Relaxed structures: I4/mmm Sr2ZnN2(001) on Cmcm MgTi2O5(001)

5 cells of Sr2ZnN2(001) on 4 of MgTi2O5(001), with [010] along [100]; the film is strained by +1.1% and −2.9% in the plane and +0.5% along its normal. The learned potential PET-MAD placed the film on the substrate, for up to three pairs of terminations. DFT then relaxed up to 6 Å on each side of the interface, with the rest of the substrate held and the rest of the film rigid, and the same atoms of each slab alone.

The interface (16 Mg, 40 N, 80 O, 40 Sr, 32 Ti and 20 Zn atoms), relaxed in r2SCAN+rVV10:
228
Lattice="3.7316 0 0 0 19.4103 0 0 0 57.6" pbc="T T F"
O 1.867 2.626 6.84
O 0.001 7.479 6.84
O 1.867 12.331 6.84
O 0.001 17.184 6.84
Mg 3.731 2.023 6.965
Mg 1.865 6.875 6.965
Mg 3.731 11.728 6.965
Mg 1.865 16.58 6.965
O 3.73 0.435 8.056
O 1.864 5.288 8.056
O 3.73 10.14 8.056
O 1.864 14.993 8.056
Ti 1.865 3.538 8.534
Ti 3.731 8.39 8.534
Ti 1.865 13.243 8.534
Ti 3.731 18.095 8.534
O 3.73 3.073 8.691
O 1.864 7.925 8.691
O 3.73 12.778 8.691
O 1.864 17.631 8.691
Ti 0.002 1.262 9.934
O 1.865 1.778 9.867
Ti 1.868 6.115 9.934
O 3.731 6.631 9.867
Ti 0.002 10.968 9.934
O 1.865 11.483 9.867
Ti 1.868 15.82 9.934
O 3.731 16.336 9.867
O 1.866 4.399 10.378
O 0.001 9.252 10.378
O 1.866 14.105 10.378
O 0.001 18.957 10.378
O 0 2.116 11.739
Mg 1.866 2.945 11.739
O 1.866 6.968 11.739
Mg 0 7.798 11.739
O 0 11.821 11.739
Mg 1.866 12.65 11.739
O 1.866 16.674 11.739
Mg 0 17.503 11.739
O 1.866 4.396 13.098
O 0 9.249 13.098
O 1.866 14.102 13.098
O 0 18.954 13.098
Ti 0 1.293 13.564
O 1.866 1.808 13.608
Ti 1.866 6.145 13.564
O 0 6.661 13.608
Ti 0 10.998 13.564
O 1.866 11.513 13.608
Ti 1.866 15.85 13.564
O 0 16.366 13.608
O 0 3.044 14.853
Ti 1.866 3.56 14.897
O 1.866 7.897 14.853
Ti 0 8.412 14.897
O 0 12.749 14.853
Ti 1.866 13.265 14.897
O 1.866 17.602 14.853
Ti 0 18.117 14.897
O 0 0.456 15.363
O 1.866 5.309 15.363
O 0 10.161 15.363
O 1.866 15.014 15.363
Mg 0 1.907 16.723
O 1.866 2.737 16.723
Mg 1.866 6.76 16.723
O 0 7.589 16.723
Mg 0 11.613 16.723
O 1.866 12.442 16.723
Mg 1.866 16.465 16.723
O 0 17.294 16.723
O 0 0.456 18.083
O 1.866 5.309 18.083
O 0 10.161 18.083
O 1.866 15.014 18.083
Ti 1.866 3.56 18.549
Ti 0 8.412 18.549
Ti 1.866 13.265 18.549
Ti 0 18.117 18.549
O 0 3.044 18.593
O 1.866 7.897 18.593
O 0 12.749 18.593
O 1.866 17.602 18.593
O 1.866 1.808 19.838
O 0 6.661 19.838
O 1.866 11.513 19.838
O 0 16.366 19.838
Ti 0 1.293 19.882
Ti 1.866 6.145 19.882
Ti 0 10.998 19.882
Ti 1.866 15.85 19.882
O 1.866 4.396 20.348
O 0 9.249 20.348
O 1.866 14.102 20.348
O 0 18.954 20.348
Mg 1.877 12.566 21.634
O 0.007 2.13 21.694
Mg 1.873 2.939 21.654
O 1.866 6.957 21.741
Mg 0 7.804 21.696
O 0.012 11.783 21.692
O 1.847 16.682 21.793
Mg 3.716 17.53 21.782
O 1.969 14.189 22.92
O 1.915 4.471 22.968
O 0.018 9.211 23.012
O 0.01 18.987 23.155
Ti 0.032 1.269 23.51
O 1.893 1.836 23.57
Ti 1.859 6.314 23.609
Ti 0.029 10.791 23.635
O 1.897 11.446 23.594
O 3.729 6.611 23.681
Ti 1.847 15.997 23.693
O 3.696 16.44 23.765
Ti 2.003 13.271 24.43
Ti 1.969 3.65 24.548
O 1.833 7.883 24.798
O 0.098 3.251 24.883
O 0.08 12.816 24.853
O 1.795 17.685 25.03
O 1.955 5.278 25.338
Ti 3.685 8.112 25.253
O 1.839 14.895 25.287
Ti 3.638 18.274 25.275
O 3.624 0.727 25.365
O 3.688 9.981 25.396
Sr 1.723 1.072 26.96
Sr 0.162 4.896 26.998
N 3.649 7.684 27.063
Sr 1.755 9.782 27.127
Sr 1.709 16.363 27.231
N 3.605 18.295 27.173
Sr 1.522 13.109 27.476
N 2.054 3.339 27.845
N 3.531 11.37 27.918
N 3.553 14.877 27.919
Zn 3.457 7.424 28.941
Zn 3.472 18.5 29.065
Zn 2.952 3.142 29.417
Zn 3.398 11.092 29.649
Zn 3.396 14.846 29.666
N 3.329 7.104 30.735
N 3.319 18.698 30.854
N 3.307 3.168 31.228
Sr 1.404 5.148 31.206
Sr 1.389 1.274 31.33
Sr 1.468 9.043 31.384
N 3.309 10.902 31.431
Sr 1.466 16.747 31.431
Sr 1.467 12.895 31.523
N 3.298 14.868 31.45
Sr 3.308 3.195 33.796
Sr 3.308 7.077 33.796
Sr 3.308 10.959 33.796
Sr 3.308 14.841 33.796
Sr 3.308 18.723 33.796
N 1.443 1.254 34.001
N 1.443 5.136 34.001
N 1.443 9.018 34.001
N 1.443 12.9 34.001
N 1.443 16.782 34.001
Zn 1.443 1.253 35.828
Zn 1.443 5.135 35.828
Zn 1.443 9.018 35.828
Zn 1.443 12.9 35.828
Zn 1.443 16.782 35.828
N 1.443 1.254 37.656
N 1.443 5.136 37.656
N 1.443 9.018 37.656
N 1.443 12.9 37.656
N 1.443 16.782 37.656
Sr 3.308 3.195 37.861
Sr 3.308 7.077 37.861
Sr 3.308 10.959 37.861
Sr 3.308 14.841 37.861
Sr 3.308 18.723 37.861
Sr 1.443 1.254 40.22
Sr 1.443 5.136 40.22
Sr 1.443 9.018 40.22
Sr 1.443 12.9 40.22
Sr 1.443 16.782 40.22
N 3.308 3.195 40.425
N 3.308 7.077 40.425
N 3.308 10.959 40.425
N 3.308 14.841 40.425
N 3.308 18.723 40.425
Zn 3.308 3.194 42.253
Zn 3.308 7.077 42.253
Zn 3.308 10.959 42.253
Zn 3.308 14.841 42.253
Zn 3.308 18.723 42.253
N 3.308 3.195 44.08
N 3.308 7.077 44.08
N 3.308 10.959 44.08
N 3.308 14.841 44.08
N 3.308 18.723 44.08
Sr 1.443 1.254 44.286
Sr 1.443 5.136 44.286
Sr 1.443 9.018 44.286
Sr 1.443 12.9 44.286
Sr 1.443 16.782 44.286
Sr 3.304 3.194 46.639
Sr 3.304 7.077 46.639
Sr 3.304 10.959 46.639
Sr 3.304 14.841 46.639
Sr 3.304 18.723 46.639
N 1.44 1.254 46.826
N 1.44 5.136 46.826
N 1.44 9.018 46.826
N 1.44 12.9 46.826
N 1.44 16.782 46.826
Zn 1.443 1.255 48.65
Zn 1.443 5.137 48.65
Zn 1.443 9.019 48.65
Zn 1.443 12.901 48.65
Zn 1.443 16.783 48.65
N 1.445 1.254 50.47
N 1.445 5.136 50.47
N 1.445 9.018 50.47
N 1.445 12.9 50.47
N 1.445 16.782 50.47
Sr 3.313 3.196 50.773
Sr 3.313 7.079 50.773
Sr 3.313 10.961 50.773
Sr 3.313 14.843 50.773
Sr 3.313 18.725 50.773

The strained slab of I4/mmm Sr2ZnN2(001) alone (40 N, 40 Sr and 20 Zn atoms), relaxed in r2SCAN+rVV10:
100
Lattice="3.7316 0 0 0 19.4103 0 0 0 38.4" pbc="T T F"
Sr 1.426 1.226 7.512
Sr 1.427 5.108 7.512
Sr 1.426 8.99 7.512
Sr 1.425 12.872 7.512
Sr 1.426 16.754 7.512
N 3.291 3.165 7.756
N 3.291 7.047 7.756
N 3.289 10.929 7.756
N 3.289 14.811 7.755
N 3.289 18.693 7.756
Zn 3.292 3.167 9.58
Zn 3.292 7.049 9.58
Zn 3.292 10.932 9.58
Zn 3.291 14.814 9.58
Zn 3.291 18.695 9.58
N 3.292 3.169 11.402
N 3.292 7.051 11.402
N 3.293 10.933 11.402
N 3.292 14.815 11.402
N 3.292 18.697 11.402
Sr 1.427 1.227 11.612
Sr 1.428 5.109 11.612
Sr 1.427 8.991 11.612
Sr 1.427 12.873 11.612
Sr 1.427 16.755 11.612
Sr 3.293 3.168 13.953
Sr 3.293 7.05 13.953
Sr 3.293 10.932 13.953
Sr 3.293 14.815 13.953
Sr 3.293 18.697 13.953
N 1.427 1.227 14.158
N 1.427 5.109 14.158
N 1.427 8.992 14.158
N 1.427 12.873 14.158
N 1.427 16.756 14.158
Zn 1.427 1.227 15.986
Zn 1.427 5.109 15.986
Zn 1.427 8.991 15.986
Zn 1.427 12.873 15.986
Zn 1.427 16.755 15.986
N 1.427 1.227 17.814
N 1.427 5.109 17.814
N 1.427 8.991 17.814
N 1.427 12.873 17.814
N 1.427 16.756 17.814
Sr 3.293 3.168 18.019
Sr 3.293 7.05 18.019
Sr 3.293 10.932 18.019
Sr 3.293 14.815 18.019
Sr 3.293 18.697 18.019
Sr 1.427 1.227 20.378
Sr 1.427 5.109 20.378
Sr 1.427 8.991 20.378
Sr 1.427 12.873 20.378
Sr 1.427 16.756 20.378
N 3.293 3.168 20.582
N 3.293 7.05 20.582
N 3.293 10.932 20.582
N 3.293 14.815 20.582
N 3.293 18.697 20.582
Zn 3.293 3.168 22.41
Zn 3.293 7.05 22.41
Zn 3.293 10.932 22.41
Zn 3.293 14.814 22.41
Zn 3.293 18.696 22.41
N 3.293 3.168 24.238
N 3.293 7.05 24.238
N 3.293 10.932 24.238
N 3.293 14.814 24.238
N 3.293 18.697 24.238
Sr 1.427 1.227 24.443
Sr 1.427 5.109 24.443
Sr 1.427 8.991 24.443
Sr 1.427 12.873 24.443
Sr 1.427 16.756 24.443
Sr 3.288 3.168 26.796
Sr 3.288 7.05 26.796
Sr 3.288 10.932 26.796
Sr 3.288 14.814 26.796
Sr 3.288 18.696 26.796
N 1.424 1.227 26.983
N 1.424 5.109 26.983
N 1.424 8.991 26.983
N 1.424 12.873 26.983
N 1.424 16.756 26.983
Zn 1.427 1.228 28.807
Zn 1.427 5.111 28.807
Zn 1.427 8.992 28.807
Zn 1.427 12.875 28.807
Zn 1.427 16.757 28.807
N 1.429 1.227 30.627
N 1.429 5.109 30.627
N 1.429 8.992 30.627
N 1.429 12.874 30.627
N 1.429 16.756 30.627
Sr 3.297 3.17 30.93
Sr 3.297 7.052 30.93
Sr 3.297 10.934 30.93
Sr 3.297 14.817 30.93
Sr 3.297 18.698 30.93

The interface (16 Mg, 40 N, 80 O, 40 Sr, 32 Ti and 20 Zn atoms), relaxed in r2SCAN+rVV10:
228
Lattice="3.7316 0 0 0 19.4103 0 0 0 57.6" pbc="T T F"
O 1.865 4.427 6.829
O 3.731 9.279 6.829
O 1.865 14.132 6.829
O 3.731 18.984 6.829
O 1.866 1.772 7.308
O 0 6.624 7.308
O 1.866 11.477 7.308
O 0 16.329 7.308
Ti 3.73 1.22 7.478
Ti 1.864 6.073 7.478
Ti 3.73 10.925 7.478
Ti 1.864 15.778 7.478
Ti 1.864 3.481 8.491
Ti 3.73 8.333 8.491
Ti 1.864 13.186 8.491
Ti 3.73 18.038 8.491
O 0 3.031 8.569
O 1.866 7.883 8.569
O 0 12.736 8.569
O 1.866 17.588 8.569
O 3.73 0.427 9.116
O 1.865 5.279 9.116
O 3.73 10.132 9.116
O 1.865 14.984 9.116
O 1.866 2.743 10.422
O 0 7.596 10.422
O 1.866 12.448 10.422
O 0 17.301 10.422
Mg 3.731 1.929 10.474
Mg 1.865 6.782 10.474
Mg 3.731 11.634 10.474
Mg 1.865 16.487 10.474
O 0 0.456 11.798
O 1.866 5.309 11.798
O 0 10.161 11.798
O 1.866 15.014 11.798
O 0 3.044 12.308
Ti 1.866 3.56 12.264
O 1.866 7.897 12.308
Ti 0 8.412 12.264
O 0 12.749 12.308
Ti 1.866 13.265 12.264
O 1.866 17.602 12.308
Ti 0 18.117 12.264
Ti 0 1.293 13.597
O 1.866 1.808 13.553
Ti 1.866 6.145 13.597
O 0 6.661 13.553
Ti 0 10.998 13.597
O 1.866 11.513 13.553
Ti 1.866 15.85 13.597
O 0 16.366 13.553
O 1.866 4.396 14.063
O 0 9.249 14.063
O 1.866 14.102 14.063
O 0 18.954 14.063
O 0 2.116 15.423
Mg 1.866 2.945 15.423
O 1.866 6.968 15.423
Mg 0 7.798 15.423
O 0 11.821 15.423
Mg 1.866 12.65 15.423
O 1.866 16.674 15.423
Mg 0 17.503 15.423
O 1.866 4.396 16.783
O 0 9.249 16.783
O 1.866 14.102 16.783
O 0 18.954 16.783
Ti 0 1.293 17.249
Ti 1.866 6.145 17.249
Ti 0 10.998 17.249
Ti 1.866 15.85 17.249
O 1.866 1.808 17.293
O 0 6.661 17.293
O 1.866 11.513 17.293
O 0 16.366 17.293
O 0 3.044 18.538
O 1.866 7.897 18.538
O 0 12.749 18.538
O 1.866 17.602 18.538
Ti 1.866 3.56 18.582
Ti 0 8.412 18.582
Ti 1.866 13.265 18.582
Ti 0 18.117 18.582
O 0 0.456 19.048
O 1.866 5.309 19.048
O 0 10.161 19.048
O 1.866 15.014 19.048
Mg 0.042 1.917 20.399
O 1.91 2.747 20.386
Mg 1.83 6.749 20.396
O 3.694 7.594 20.406
Mg 0.032 11.597 20.425
O 1.901 12.459 20.445
O 3.689 17.286 20.415
Mg 1.826 16.445 20.477
O 0.104 0.453 21.723
O 1.774 5.299 21.727
O 0.079 10.117 21.764
O 1.767 14.97 21.887
O 0.081 3.081 22.236
Ti 1.931 3.57 22.205
O 1.799 7.929 22.248
Ti 3.675 8.374 22.212
Ti 3.692 18.182 22.213
O 0.066 12.762 22.306
Ti 1.911 13.23 22.251
O 1.781 17.611 22.319
O 2.013 1.847 23.397
O 3.604 6.683 23.407
O 2.009 11.469 23.428
Ti 1.756 6.174 23.518
Ti 0.135 10.954 23.538
Ti 0.128 1.406 23.58
O 3.536 16.304 23.553
Ti 1.676 15.815 23.697
O 1.938 4.446 24.036
O 3.69 19.051 24.039
O 3.705 9.252 24.161
O 1.845 14.101 24.329
Mg 3.352 17.556 25.145
O 0.302 2.289 25.23
O 1.612 6.943 25.23
O 0.265 11.806 25.223
Mg 2.15 12.329 25.321
O 1.519 16.873 25.342
Mg 2.257 3.177 25.444
Mg 3.446 7.697 25.375
Sr 0.741 14.107 27.052
Sr 0.468 10.276 27.161
Sr 1.317 5.973 27.388
Sr 0.697 1.69 27.5
N 2.517 3.667 27.502
N 3.243 7.84 27.505
N 2.305 12.007 27.482
Sr 1.065 17.431 27.731
N 2.759 15.59 27.84
N 2.787 19.228 27.772
Zn 2.685 3.846 29.317
Zn 2.949 7.94 29.307
Zn 2.534 11.967 29.307
Zn 2.762 15.552 29.618
Zn 2.756 19.397 29.565
N 2.76 4.009 31.141
N 2.748 7.9 31.132
N 2.723 11.784 31.126
N 2.732 0.138 31.358
Sr 0.884 5.944 31.392
Sr 0.887 9.847 31.375
N 2.726 15.64 31.409
Sr 0.876 2.054 31.468
Sr 0.848 13.697 31.47
Sr 0.867 17.563 31.54
Sr 2.738 0.119 33.808
Sr 2.738 4.001 33.808
Sr 2.738 7.883 33.808
Sr 2.738 11.765 33.808
Sr 2.738 15.648 33.808
N 0.872 2.06 34.013
N 0.872 5.942 34.013
N 0.872 9.825 34.013
N 0.872 13.707 34.013
N 0.872 17.589 34.013
Zn 0.872 2.06 35.84
Zn 0.872 5.942 35.84
Zn 0.872 9.824 35.84
Zn 0.872 13.706 35.84
Zn 0.872 17.588 35.84
N 0.872 2.06 37.668
N 0.872 5.942 37.668
N 0.872 9.824 37.668
N 0.872 13.706 37.668
N 0.872 17.588 37.668
Sr 2.738 0.119 37.873
Sr 2.738 4.001 37.873
Sr 2.738 7.883 37.873
Sr 2.738 11.766 37.873
Sr 2.738 15.648 37.873
Sr 0.872 2.06 40.232
Sr 0.872 5.942 40.232
Sr 0.872 9.824 40.232
Sr 0.872 13.707 40.232
Sr 0.872 17.588 40.232
N 2.738 0.119 40.437
N 2.738 4.001 40.437
N 2.738 7.883 40.437
N 2.738 11.766 40.437
N 2.738 15.648 40.437
Zn 2.738 0.119 42.265
Zn 2.738 4.001 42.265
Zn 2.738 7.883 42.265
Zn 2.738 11.765 42.265
Zn 2.738 15.647 42.265
N 2.738 0.119 44.092
N 2.738 4.001 44.092
N 2.738 7.883 44.092
N 2.738 11.765 44.092
N 2.738 15.647 44.092
Sr 0.872 2.06 44.298
Sr 0.872 5.942 44.298
Sr 0.872 9.824 44.298
Sr 0.872 13.707 44.298
Sr 0.872 17.588 44.298
Sr 2.733 0.119 46.651
Sr 2.733 4.001 46.651
Sr 2.733 7.883 46.651
Sr 2.733 11.765 46.651
Sr 2.733 15.647 46.651
N 0.869 2.06 46.838
N 0.869 5.942 46.838
N 0.869 9.824 46.838
N 0.869 13.707 46.838
N 0.869 17.588 46.838
Zn 0.872 2.061 48.662
Zn 0.872 5.944 48.662
Zn 0.872 9.825 48.662
Zn 0.872 13.708 48.662
Zn 0.872 17.59 48.662
N 0.874 2.06 50.482
N 0.874 5.942 50.482
N 0.874 9.825 50.482
N 0.874 13.707 50.482
N 0.874 17.589 50.482
Sr 2.742 0.121 50.785
Sr 2.742 4.003 50.785
Sr 2.742 7.885 50.785
Sr 2.742 11.767 50.785
Sr 2.742 15.649 50.785
